Relaxed structures from a DFT study of interstitial Cu at the Frank partial of interstitial type in Si (Fd-3m)

They can include metastable forms and reference structures, such as a clean host or a free molecule. Learned potentials proposed many of the starting structures, and made any amorphous part.

The defect in the dipole's cell (CuSi624, charge -1), relaxed in r2SCAN:
625
Lattice="20.0514 -20.3168 -0.0005 20.2121 20.3168 -0.0013 0 0 15.3992" pbc="T T T"
Si 25.352 -12.401 0.02
Si 18.637 -9.76 0.018
Si 14.127 -9.118 0.004
Si 20.885 -9.023 0.039
Si 14.145 -6.736 0.044
Si 25.563 6.797 0.039
Si 18.809 9.021 0.038
Si 25.593 9.187 0.002
Si 21.058 9.771 0.017
Si 14.341 12.394 0.019
Si 25.369 -10.06 0.058
Si 27.655 -9.537 0.102
Si 27.652 -7.157 0.118
Si 20.908 -6.676 0.079
Si 29.922 -6.592 0.127
Si 23.183 -6.006 0.099
Si 16.376 -5.879 0.067
Si 23.216 -3.64 0.137
Si 16.39 -3.504 0.118
Si 11.806 -2.799 0.12
Si 18.665 -2.732 0.128
Si 21.043 2.748 0.126
Si 27.923 3.239 0.092
Si 23.318 3.531 0.114
Si 16.458 3.606 0.139
Si 23.337 5.913 0.064
Si 16.503 5.981 0.099
Si 9.778 6.556 0.132
Si 18.783 6.67 0.078
Si 12.045 7.134 0.118
Si 12.044 9.513 0.101
Si 14.327 10.051 0.058
Si 29.936 -4.206 0.165
Si 25.497 -2.955 0.164
Si 18.715 -0.363 0.191
Si 20.988 0.377 0.19
Si 14.171 2.896 0.167
Si 9.758 4.161 0.176
Si 25.44 -0.556 0.281
Si 14.18 0.479 0.281
Si 11.92 -0.289 0.426
Cu 29.314 1.477 0.354
Si 27.732 -0.177 0.462
Si 8.298 -1.334 1.472
Si 31.359 1.409 1.54
Si 6.01 -1.133 1.597
Si 33.645 1.157 1.578
Si 35.833 -1.94 1.742
Si 33.722 -1.105 1.683
Si 5.948 1.127 1.653
Si 3.837 1.955 1.738
Si 37.799 1.985 1.733
Si 22.082 18.351 1.731
Si 19.934 19.16 1.75
Si 19.735 -19.145 1.75
Si 17.548 -15.989 1.837
Si 6.396 -4.763 1.84
Si 8.514 -3.628 1.841
Si 33.312 4.834 1.847
Si 22.135 16.009 1.834
Si 24.112 -16.063 1.869
Si 19.745 -15.203 1.855
Si 26.439 -13.257 1.944
Si 13.082 -13.159 1.871
Si 19.744 -12.872 1.898
Si 15.263 -12.203 1.891
Si 21.98 -12.15 1.92
Si 15.271 -9.847 1.927
Si 10.808 -9.543 1.892
Si 17.499 -9.006 1.948
Si 10.869 -7.173 1.889
Si 33.331 -4.743 1.899
Si 35.623 -4.244 1.868
Si 31.193 3.733 1.861
Si 6.358 4.736 1.898
Si 28.832 7.248 1.887
Si 22.209 9.032 1.945
Si 28.896 9.613 1.894
Si 24.437 9.893 1.925
Si 17.712 12.154 1.918
Si 24.445 12.251 1.886
Si 19.947 12.884 1.896
Si 13.256 13.247 1.946
Si 26.63 13.228 1.866
Si 19.94 15.216 1.853
Si 28.741 -10.451 2.031
Si 22.002 -9.817 1.961
Si 24.279 -9.198 1.986
Si 31.007 -7.517 2.04
Si 24.3 -6.838 2.022
Si 17.518 -6.646 1.989
Si 26.581 -6.229 2.049
Si 12.982 -6.006 1.972
Si 19.779 -5.881 2.008
Si 12.976 -3.577 2.036
Si 19.812 -3.518 2.049
Si 24.476 2.743 2.037
Si 19.891 3.53 2.047
Si 19.926 5.894 2.006
Si 26.712 6.083 1.981
Si 13.113 6.203 2.047
Si 22.188 6.669 1.987
Si 15.394 6.825 2.021
Si 8.694 7.488 2.042
Si 15.417 9.188 1.985
Si 17.693 9.818 1.96
Si 10.96 10.425 2.03
Si 26.613 -3.827 2.085
Si 22.098 -2.797 2.066
Si 15.234 -2.724 2.05
Si 22.122 -0.417 2.123
Si 17.576 0.426 2.124
Si 17.604 2.801 2.067
Si 10.794 3.155 2.136
Si 26.705 3.671 2.058
Si 13.074 3.799 2.083
Si 28.911 -3.261 2.164
Si 15.311 -0.333 2.178
Si 24.383 0.344 2.179
Si 10.879 0.72 2.426
Si 28.817 -0.876 2.49
Si 8.825 -0.065 3.334
Si 30.848 0.062 3.357
Si 5.033 -1.925 3.544
Si 34.623 1.954 3.535
Si 32.528 -1.591 3.602
Si 2.877 -1.157 3.646
Si 36.781 1.177 3.641
Si 7.149 1.597 3.573
Si 20.75 -18.342 3.679
Si 36.835 -1.138 3.666
Si 2.837 1.155 3.663
Si 18.922 18.358 3.679
Si 20.822 -16 3.775
Si 23.041 -15.266 3.797
Si 16.459 -15.218 3.77
Si 23.072 -12.953 3.842
Si 16.421 -12.895 3.811
Si 18.636 -12.095 3.828
Si 11.952 -10.211 3.816
Si 7.591 -7.69 3.799
Si 9.718 -6.523 3.803
Si 5.19 -4.213 3.755
Si 9.739 -4.138 3.79
Si 32.249 -3.884 3.82
Si 7.444 3.88 3.82
Si 29.946 4.197 3.8
Si 34.5 4.247 3.759
Si 29.979 6.579 3.799
Si 32.109 7.745 3.796
Si 27.753 10.267 3.82
Si 21.061 12.113 3.825
Si 23.274 12.922 3.807
Si 16.62 12.958 3.84
Si 23.233 15.244 3.765
Si 16.645 15.273 3.796
Si 18.861 16.014 3.773
Si 25.353 -12.401 3.871
Si 25.37 -10.06 3.909
Si 18.643 -9.754 3.869
Si 14.109 -9.145 3.854
Si 20.893 -9.012 3.89
Si 14.134 -6.755 3.893
Si 20.919 -6.662 3.929
Si 23.198 -5.98 3.949
Si 16.368 -5.889 3.917
Si 27.9 2.818 3.946
Si 23.34 5.91 3.914
Si 16.503 5.98 3.949
Si 18.782 6.669 3.927
Si 25.565 6.813 3.9
Si 18.808 9.021 3.888
Si 25.595 9.2 3.859
Si 21.058 9.771 3.866
Si 14.328 10.05 3.909
Si 14.342 12.393 3.872
Si 27.656 -9.535 3.953
Si 27.656 -7.157 3.971
Si 29.93 -6.608 3.993
Si 29.949 -4.228 4.048
Si 23.241 -3.604 3.988
Si 16.385 -3.511 3.968
Si 25.527 -2.903 4.015
Si 11.806 -2.799 3.97
Si 18.661 -2.736 3.978
Si 18.713 -0.365 4.042
Si 20.986 0.375 4.041
Si 21.045 2.748 3.975
Si 14.172 2.896 4.017
Si 23.324 3.526 3.96
Si 16.458 3.606 3.989
Si 9.758 4.161 4.027
Si 9.779 6.556 3.982
Si 12.045 7.134 3.969
Si 12.044 9.513 3.953
Si 25.514 -0.481 4.125
Si 14.18 0.478 4.13
Si 11.919 -0.289 4.276
Si 27.774 0.28 4.263
Si 8.297 -1.334 5.322
Si 31.376 1.353 5.334
Si 6.009 -1.133 5.446
Si 33.665 1.153 5.448
Si 33.734 -1.11 5.523
Si 5.948 1.128 5.503
Si 19.73 -19.144 5.597
Si 35.841 -1.946 5.593
Si 3.836 1.955 5.589
Si 37.793 1.985 5.578
Si 22.081 18.353 5.581
Si 19.933 19.161 5.601
Si 24.113 -16.063 5.719
Si 17.551 -15.989 5.688
Si 19.748 -15.202 5.705
Si 13.065 -13.193 5.717
Si 19.747 -12.87 5.748
Si 15.25 -12.22 5.738
Si 10.808 -9.554 5.741
Si 10.867 -7.18 5.737
Si 6.394 -4.761 5.691
Si 33.335 -4.737 5.747
Si 35.629 -4.248 5.72
Si 8.512 -3.627 5.691
Si 31.173 3.656 5.692
Si 6.358 4.736 5.748
Si 33.29 4.794 5.69
Si 28.834 7.226 5.735
Si 28.899 9.602 5.741
Si 24.442 12.254 5.739
Si 19.947 12.884 5.746
Si 26.626 13.23 5.716
Si 19.94 15.216 5.702
Si 22.133 16.011 5.683
Si 26.44 -13.257 5.794
Si 21.983 -12.146 5.77
Si 15.263 -9.862 5.775
Si 22.006 -9.811 5.811
Si 24.283 -9.189 5.835
Si 17.494 -9.013 5.797
Si 17.516 -6.651 5.838
Si 12.98 -6.013 5.821
Si 26.726 6.04 5.812
Si 22.188 6.667 5.835
Si 22.207 9.031 5.794
Si 15.418 9.187 5.835
Si 17.693 9.818 5.809
Si 24.433 9.898 5.778
Si 17.713 12.154 5.768
Si 13.257 13.252 5.796
Si 28.743 -10.451 5.881
Si 31.01 -7.523 5.9
Si 24.307 -6.826 5.87
Si 26.589 -6.213 5.896
Si 19.778 -5.883 5.857
Si 26.624 -3.805 5.931
Si 12.974 -3.581 5.885
Si 19.813 -3.519 5.898
Si 22.1 -2.793 5.915
Si 15.232 -2.727 5.9
Si 24.474 2.739 5.893
Si 17.604 2.8 5.916
Si 19.892 3.529 5.896
Si 26.731 3.597 5.87
Si 13.075 3.797 5.932
Si 19.926 5.894 5.855
Si 13.114 6.2 5.896
Si 15.394 6.824 5.871
Si 8.694 7.488 5.892
Si 10.962 10.421 5.886
Si 28.903 -3.167 5.98
Si 22.126 -0.417 5.972
Si 15.309 -0.335 6.028
Si 24.39 0.343 6.023
Si 17.575 0.425 5.974
Si 10.794 3.155 5.986
Si 28.811 -0.722 6.271
Si 10.879 0.72 6.276
Si 8.825 -0.064 7.184
Si 30.853 0.076 7.191
Si 5.031 -1.922 7.394
Si 32.529 -1.585 7.439
Si 7.148 1.596 7.423
Si 34.64 1.947 7.396
Si 20.745 -18.342 7.528
Si 2.874 -1.157 7.497
Si 36.836 -1.139 7.518
Si 2.832 1.155 7.512
Si 36.795 1.175 7.497
Si 18.922 18.356 7.532
Si 20.824 -16 7.625
Si 23.042 -15.265 7.647
Si 16.452 -15.221 7.617
Si 5.187 -4.21 7.605
Si 9.735 -4.143 7.639
Si 29.952 4.175 7.64
Si 34.494 4.239 7.606
Si 29.982 6.566 7.65
Si 32.109 7.737 7.645
Si 27.797 12.618 7.645
Si 23.23 15.25 7.614
Si 16.649 15.271 7.647
Si 18.864 16.013 7.624
Si 23.074 -12.951 7.691
Si 16.417 -12.898 7.659
Si 25.355 -12.398 7.719
Si 18.633 -12.097 7.676
Si 11.952 -10.216 7.667
Si 18.642 -9.755 7.718
Si 14.109 -9.149 7.703
Si 20.892 -9.012 7.738
Si 14.134 -6.758 7.742
Si 9.716 -6.53 7.652
Si 32.249 -3.875 7.667
Si 7.443 3.879 7.669
Si 25.574 6.78 7.737
Si 18.808 9.02 7.737
Si 25.593 9.177 7.7
Si 21.057 9.77 7.716
Si 27.749 10.255 7.666
Si 21.06 12.113 7.675
Si 14.344 12.395 7.72
Si 23.271 12.93 7.656
Si 16.622 12.956 7.691
Si 25.372 -10.055 7.757
Si 27.658 -9.53 7.801
Si 27.656 -7.149 7.817
Si 20.92 -6.661 7.778
Si 29.921 -6.57 7.828
Si 23.199 -5.977 7.798
Si 16.368 -5.891 7.766
Si 23.243 -3.602 7.837
Si 16.385 -3.512 7.817
Si 11.804 -2.803 7.82
Si 18.661 -2.737 7.827
Si 21.044 2.748 7.826
Si 27.892 2.82 7.813
Si 23.323 3.526 7.814
Si 16.458 3.604 7.839
Si 23.339 5.908 7.764
Si 16.503 5.979 7.799
Si 9.779 6.554 7.831
Si 18.782 6.669 7.777
Si 12.046 7.128 7.818
Si 12.047 9.503 7.801
Si 14.328 10.05 7.758
Si 29.937 -4.17 7.871
Si 25.529 -2.896 7.864
Si 18.713 -0.365 7.891
Si 20.987 0.375 7.889
Si 14.171 2.894 7.867
Si 9.757 4.16 7.876
Si 25.515 -0.475 7.977
Si 14.179 0.476 7.98
Si 11.918 -0.291 8.126
Si 27.772 0.295 8.123
Si 8.297 -1.333 9.171
Si 31.373 1.359 9.17
Si 6.009 -1.133 9.296
Si 33.661 1.153 9.299
Si 35.833 -1.944 9.442
Si 33.722 -1.11 9.373
Si 5.946 1.128 9.353
Si 3.834 1.955 9.437
Si 37.798 1.984 9.435
Si 22.081 18.352 9.433
Si 19.733 -19.144 9.452
Si 17.549 -15.989 9.536
Si 6.393 -4.76 9.539
Si 8.511 -3.627 9.54
Si 31.175 3.658 9.542
Si 33.291 4.795 9.54
Si 22.134 16.011 9.536
Si 19.933 19.161 9.453
Si 24.113 -16.063 9.569
Si 19.746 -15.202 9.554
Si 26.44 -13.258 9.643
Si 13.066 -13.193 9.567
Si 19.746 -12.87 9.596
Si 15.251 -12.22 9.587
Si 21.982 -12.147 9.618
Si 15.263 -9.862 9.625
Si 10.808 -9.558 9.591
Si 17.494 -9.014 9.646
Si 10.865 -7.182 9.587
Si 33.333 -4.736 9.594
Si 35.627 -4.247 9.567
Si 6.358 4.735 9.598
Si 28.836 7.219 9.586
Si 22.207 9.032 9.644
Si 28.896 9.597 9.589
Si 24.432 9.899 9.616
Si 17.713 12.153 9.619
Si 24.441 12.255 9.581
Si 19.947 12.884 9.596
Si 26.626 13.231 9.564
Si 13.256 13.253 9.643
Si 19.941 15.216 9.553
Si 28.742 -10.452 9.728
Si 22.006 -9.812 9.659
Si 24.283 -9.19 9.683
Si 31.008 -7.523 9.726
Si 24.306 -6.827 9.719
Si 17.515 -6.652 9.687
Si 26.588 -6.214 9.744
Si 12.98 -6.015 9.671
Si 19.778 -5.883 9.706
Si 12.973 -3.583 9.735
Si 19.812 -3.52 9.748
Si 15.232 -2.728 9.749
Si 24.472 2.738 9.749
Si 19.892 3.529 9.748
Si 26.729 3.597 9.735
Si 19.925 5.893 9.705
Si 26.726 6.041 9.67
Si 13.114 6.2 9.747
Si 22.188 6.667 9.685
Si 15.394 6.824 9.72
Si 8.694 7.488 9.74
Si 15.418 9.187 9.684
Si 17.693 9.817 9.66
Si 10.961 10.421 9.723
Si 26.623 -3.806 9.778
Si 28.902 -3.165 9.831
Si 22.099 -2.794 9.765
Si 22.123 -0.417 9.822
Si 17.575 0.424 9.823
Si 17.604 2.8 9.767
Si 10.794 3.155 9.836
Si 13.074 3.797 9.783
Si 15.31 -0.335 9.877
Si 24.386 0.342 9.874
Si 28.803 -0.72 10.129
Si 10.878 0.72 10.126
Si 8.825 -0.065 11.033
Si 30.847 0.091 11.032
Si 5.033 -1.925 11.244
Si 34.631 1.951 11.249
Si 32.511 -1.584 11.289
Si 2.877 -1.157 11.348
Si 36.786 1.175 11.349
Si 7.149 1.597 11.272
Si 20.748 -18.343 11.381
Si 36.829 -1.139 11.367
Si 2.836 1.155 11.364
Si 18.917 18.357 11.382
Si 20.822 -16.001 11.474
Si 23.04 -15.266 11.496
Si 16.454 -15.22 11.466
Si 23.071 -12.954 11.54
Si 16.42 -12.896 11.507
Si 18.635 -12.096 11.525
Si 11.951 -10.214 11.519
Si 7.589 -7.69 11.493
Si 9.717 -6.524 11.5
Si 5.189 -4.213 11.456
Si 9.738 -4.138 11.487
Si 32.247 -3.88 11.514
Si 7.444 3.88 11.519
Si 29.956 4.177 11.493
Si 34.495 4.244 11.457
Si 29.984 6.57 11.504
Si 32.111 7.739 11.495
Si 25.591 9.201 11.541
Si 27.751 10.266 11.511
Si 21.061 12.112 11.525
Si 23.275 12.922 11.506
Si 16.62 12.958 11.54
Si 23.233 15.244 11.465
Si 16.646 15.272 11.495
Si 18.861 16.013 11.473
Si 25.352 -12.402 11.568
Si 25.368 -10.061 11.605
Si 18.642 -9.756 11.567
Si 27.654 -9.537 11.649
Si 14.109 -9.148 11.553
Si 20.892 -9.014 11.587
Si 14.134 -6.757 11.593
Si 20.917 -6.664 11.627
Si 23.196 -5.982 11.647
Si 16.367 -5.891 11.616
Si 23.339 5.911 11.614
Si 16.503 5.98 11.648
Si 18.782 6.669 11.627
Si 25.563 6.816 11.573
Si 18.808 9.021 11.588
Si 12.044 9.513 11.649
Si 21.057 9.771 11.566
Si 14.328 10.05 11.606
Si 14.342 12.394 11.568
Si 27.652 -7.159 11.663
Si 29.925 -6.608 11.659
Si 29.944 -4.229 11.688
Si 23.238 -3.607 11.686
Si 16.384 -3.512 11.667
Si 25.524 -2.908 11.714
Si 11.805 -2.8 11.669
Si 18.661 -2.737 11.676
Si 18.713 -0.365 11.741
Si 20.987 0.374 11.74
Si 21.045 2.748 11.678
Si 27.895 2.815 11.675
Si 14.171 2.895 11.717
Si 23.323 3.527 11.669
Si 16.458 3.605 11.688
Si 9.758 4.161 11.726
Si 9.778 6.556 11.681
Si 12.045 7.134 11.668
Si 25.504 -0.486 11.826
Si 14.179 0.477 11.83
Si 11.919 -0.29 11.975
Si 27.756 0.272 11.987
Si 8.298 -1.334 13.021
Si 31.356 1.371 13.021
Si 6.011 -1.133 13.146
Si 33.712 -1.106 13.219
Si 5.949 1.127 13.203
Si 33.648 1.158 13.151
Si 19.732 -19.145 13.301
Si 35.825 -1.941 13.292
Si 3.838 1.955 13.288
Si 37.796 1.984 13.283
Si 22.082 18.351 13.282
Si 19.933 19.16 13.301
Si 24.112 -16.063 13.418
Si 17.548 -15.989 13.386
Si 19.745 -15.204 13.404
Si 13.074 -13.179 13.417
Si 19.743 -12.873 13.447
Si 15.257 -12.214 13.435
Si 10.808 -9.544 13.441
Si 10.867 -7.174 13.435
Si 6.396 -4.763 13.39
Si 33.332 -4.741 13.44
Si 35.625 -4.245 13.417
Si 8.514 -3.628 13.391
Si 31.174 3.686 13.406
Si 6.358 4.736 13.447
Si 33.294 4.807 13.39
Si 28.838 7.247 13.434
Si 28.894 9.612 13.436
Si 24.445 12.25 13.435
Si 19.947 12.884 13.446
Si 26.63 13.228 13.415
Si 19.94 15.216 13.403
Si 22.134 16.009 13.384
Si 26.439 -13.257 13.493
Si 21.979 -12.152 13.468
Si 15.267 -9.855 13.475
Si 22 -9.818 13.51
Si 24.277 -9.201 13.533
Si 17.496 -9.011 13.495
Si 17.517 -6.649 13.537
Si 12.982 -6.008 13.521
Si 26.707 3.688 13.532
Si 26.711 6.093 13.498
Si 22.187 6.669 13.534
Si 22.208 9.033 13.494
Si 15.417 9.188 13.534
Si 17.693 9.818 13.51
Si 24.436 9.893 13.471
Si 17.712 12.154 13.468
Si 13.255 13.249 13.491
Si 28.741 -10.451 13.579
Si 31.005 -7.516 13.583
Si 24.295 -6.842 13.567
Si 26.576 -6.237 13.593
Si 19.778 -5.884 13.555
Si 26.609 -3.839 13.624
Si 12.976 -3.578 13.584
Si 19.811 -3.52 13.597
Si 28.906 -3.274 13.631
Si 22.097 -2.799 13.615
Si 15.233 -2.725 13.599
Si 24.481 2.746 13.603
Si 17.603 2.801 13.616
Si 19.89 3.53 13.597
Si 13.074 3.798 13.632
Si 19.925 5.894 13.555
Si 13.113 6.203 13.596
Si 15.394 6.825 13.57
Si 8.693 7.488 13.59
Si 10.959 10.426 13.578
Si 22.122 -0.419 13.672
Si 15.31 -0.333 13.727
Si 24.386 0.341 13.723
Si 17.575 0.426 13.673
Si 10.794 3.155 13.685
Si 28.797 -0.885 13.915
Si 10.879 0.72 13.976
Si 30.83 -0.024 14.792
Si 8.826 -0.065 14.884
Si 5.033 -1.925 15.093
Si 7.15 1.597 15.122
Si 34.634 1.961 15.088
Si 20.749 -18.342 15.229
Si 32.541 -1.611 15.156
Si 2.877 -1.158 15.196
Si 36.83 -1.138 15.214
Si 2.836 1.155 15.212
Si 36.787 1.177 15.199
Si 18.918 18.357 15.23
Si 20.822 -16 15.324
Si 23.041 -15.266 15.346
Si 16.454 -15.219 15.317
Si 7.591 -7.695 15.346
Si 5.19 -4.213 15.305
Si 9.74 -4.14 15.339
Si 34.493 4.252 15.307
Si 30.012 4.361 15.35
Si 32.155 7.816 15.345
Si 23.233 15.244 15.314
Si 16.644 15.274 15.346
Si 18.861 16.013 15.323
Si 23.071 -12.953 15.39
Si 16.417 -12.896 15.359
Si 18.632 -12.099 15.376
Si 11.978 -10.162 15.367
Si 9.718 -6.526 15.352
Si 32.246 -3.9 15.366
Si 7.443 3.88 15.369
Si 30.049 6.706 15.353
Si 27.749 10.26 15.366
Si 21.062 12.113 15.375
Si 23.275 12.923 15.356
Si 16.619 12.958 15.39
